Relaxed crystal structures

YCu2ScSe4 (P3m1), relaxed in HSE06:
{"group": "P3m1", "cell": {"a": 4.011, "c": 12.826}, "sites": [["Y", "1a", 0, 0, 0], ["Sc", "1a", 0, 0, 0.4977], ["Se", "1b", "1/3", "2/3", 0.1369], ["Cu", "1c", "2/3", "1/3", 0.2019], ["Se", "1c", "2/3", "1/3", 0.3909], ["Se", "1b", "1/3", "2/3", 0.6222], ["Cu", "1c", "2/3", "1/3", 0.6909], ["Se", "1c", "2/3", "1/3", 0.8796]]}

YCu2ScTe4 (P3m1), relaxed in HSE06:
{"group": "P3m1", "cell": {"a": 4.285, "c": 13.771}, "sites": [["Y", "1a", 0, 0, 0], ["Sc", "1a", 0, 0, 0.4975], ["Te", "1b", "1/3", "2/3", 0.1386], ["Cu", "1c", "2/3", "1/3", 0.1972], ["Te", "1c", "2/3", "1/3", 0.3863], ["Te", "1b", "1/3", "2/3", 0.6241], ["Cu", "1c", "2/3", "1/3", 0.687], ["Te", "1c", "2/3", "1/3", 0.8757]]}

YCu2ScTeSe3 (P3m1), relaxed in HSE06:
{"group": "P3m1", "cell": {"a": 4.102, "c": 13.035}, "sites": [["Y", "1a", 0, 0, 0], ["Sc", "1a", 0, 0, 0.5151], ["Te", "1b", "1/3", "2/3", 0.1524], ["Cu", "1c", "2/3", "1/3", 0.2291], ["Se", "1c", "2/3", "1/3", 0.4138], ["Se", "1b", "1/3", "2/3", 0.6365], ["Cu", "1c", "2/3", "1/3", 0.6997], ["Se", "1c", "2/3", "1/3", 0.8865]]}

YCu2ScTe2Se2 (P3m1), relaxed in HSE06:
{"group": "P3m1", "cell": {"a": 4.192, "c": 13.199}, "sites": [["Y", "1a", 0, 0, 0], ["Sc", "1a", 0, 0, 0.4966], ["Te", "1b", "1/3", "2/3", 0.1488], ["Cu", "1c", "2/3", "1/3", 0.2183], ["Se", "1c", "2/3", "1/3", 0.4022], ["Te", "1b", "1/3", "2/3", 0.6336], ["Cu", "1c", "2/3", "1/3", 0.7083], ["Se", "1c", "2/3", "1/3", 0.8919]]}

YScCu2Zn2P4 (P3m1), relaxed in r2SCAN:
{"group": "P3m1", "cell": {"a": 3.905, "c": 12.853}, "sites": [["Y", "1a", 0, 0, 0], ["Sc", "1a", 0, 0, 0.5004], ["P", "1b", "1/3", "2/3", 0.124], ["Cu", "1c", "2/3", "1/3", 0.1789], ["Zn", "1b", "1/3", "2/3", 0.31], ["P", "1c", "2/3", "1/3", 0.3737], ["P", "1b", "1/3", "2/3", 0.6108], ["Cu", "1c", "2/3", "1/3", 0.6659], ["Zn", "1b", "1/3", "2/3", 0.7978], ["P", "1c", "2/3", "1/3", 0.8606]]}

YScZn2P2O2 (R3m), relaxed in HSE06:
{"group": "R3m", "cell": {"a": 3.824, "c": 29.608}, "sites": [["Y", "3a", 0, 0, 0.383], ["Sc", "3a", 0, 0, 0.627], ["O", "3a", 0, 0, 0.6959], ["O", "3a", 0, 0, 0.3083], ["P", "3a", 0, 0, 0.1161], ["P", "3a", 0, 0, 0.8966], ["Zn", "3a", 0, 0, 0.8105], ["Zn", "3a", 0, 0, 0.2036]]}

YCu2ScTe2Se2 (P21/m), relaxed in HSE06:
{"group": "P2_1/m", "cell": {"a": 7.171, "b": 4.121, "c": 13.319, "beta": 89.23}, "sites": [["Y", "2e", 0.7458, 0.75, 0.0004], ["Sc", "2e", 0.7656, 0.75, 0.5107], ["Se", "2e", 0.0846, 0.75, 0.1179], ["Se", "2e", 0.5756, 0.25, 0.1223], ["Te", "2e", 0.4307, 0.75, 0.3768], ["Te", "2e", 0.9032, 0.25, 0.3691], ["Cu", "2e", 0.4127, 0.75, 0.1812], ["Cu", "2e", 0.0948, 0.75, 0.3039]]}

YCu2ScTe2Se2 (R3m), relaxed in HSE06:
{"group": "R3m", "cell": {"a": 4.2, "c": 39.642}, "sites": [["Y", "3a", 0, 0, 0], ["Te", "3a", 0, 0, 0.7162], ["Cu", "3a", 0, 0, 0.4058], ["Se", "3a", 0, 0, 0.4671], ["Sc", "3a", 0, 0, 0.1643], ["Te", "3a", 0, 0, 0.8774], ["Cu", "3a", 0, 0, 0.2364], ["Se", "3a", 0, 0, 0.2975]]}

YCu2ScTe2Se2 (R3m), relaxed in HSE06:
{"group": "R3m", "cell": {"a": 4.189, "c": 40.1}, "sites": [["Y", "3a", 0, 0, 0], ["Te", "3a", 0, 0, 0.3835], ["Cu", "3a", 0, 0, 0.076], ["Se", "3a", 0, 0, 0.1362], ["Sc", "3a", 0, 0, 0.4997], ["Te", "3a", 0, 0, 0.879], ["Cu", "3a", 0, 0, 0.5712], ["Se", "3a", 0, 0, 0.6315]]}

YCu2ScTe2Se2 (P3m1), relaxed in HSE06:
{"group": "P3m1", "cell": {"a": 4.184, "c": 13.374}, "sites": [["Y", "1a", 0, 0, 0], ["Te", "1c", "2/3", "1/3", 0.1508], ["Cu", "1a", 0, 0, 0.2281], ["Se", "1a", 0, 0, 0.4081], ["Sc", "1b", "1/3", "2/3", 0.4992], ["Te", "1c", "2/3", "1/3", 0.6373], ["Cu", "1b", "1/3", "2/3", 0.7136], ["Se", "1b", "1/3", "2/3", 0.8943]]}

YCu2ScTeSe3 (Pm), relaxed in HSE06:
{"group": "Pm", "cell": {"a": 7.052, "b": 4.078, "c": 13.379, "beta": 90.02}, "sites": [["Y", "1a", 0.005, 0, 0], ["Y", "1b", 0.4999, 0.5, 0.0012], ["Te", "1a", 0.6714, 0, 0.1527], ["Se", "1b", 0.1677, 0.5, 0.137], ["Cu", "1a", 0.0224, 0, 0.2231], ["Cu", "1b", 0.4799, 0.5, 0.2247], ["Se", "1a", 0.0074, 0, 0.4029], ["Se", "1b", 0.5023, 0.5, 0.4032], ["Sc", "1a", 0.3423, 0, 0.5007], ["Sc", "1b", 0.8352, 0.5, 0.4988], ["Se", "1a", 0.6728, 0, 0.6246], ["Te", "1b", 0.1699, 0.5, 0.639], ["Cu", "1a", 0.361, 0, 0.7109], ["Cu", "1b", 0.8183, 0.5, 0.7087], ["Se", "1a", 0.3379, 0, 0.8897], ["Se", "1b", 0.834, 0.5, 0.8892]]}

YCu2ScTeSe3 (P63mc), relaxed in HSE06:
{"group": "P6_3mc", "cell": {"a": 4.1, "c": 26.145}, "sites": [["Y", "2b", "1/3", "2/3", 0], ["Se", "2a", 0, 0, 0.0663], ["Cu", "2b", "1/3", "2/3", 0.5967], ["Se", "2b", "1/3", "2/3", 0.6899], ["Sc", "2b", "1/3", "2/3", 0.2388], ["Te", "2a", 0, 0, 0.3095], ["Cu", "2b", "1/3", "2/3", 0.3509], ["Se", "2b", "1/3", "2/3", 0.4428]]}
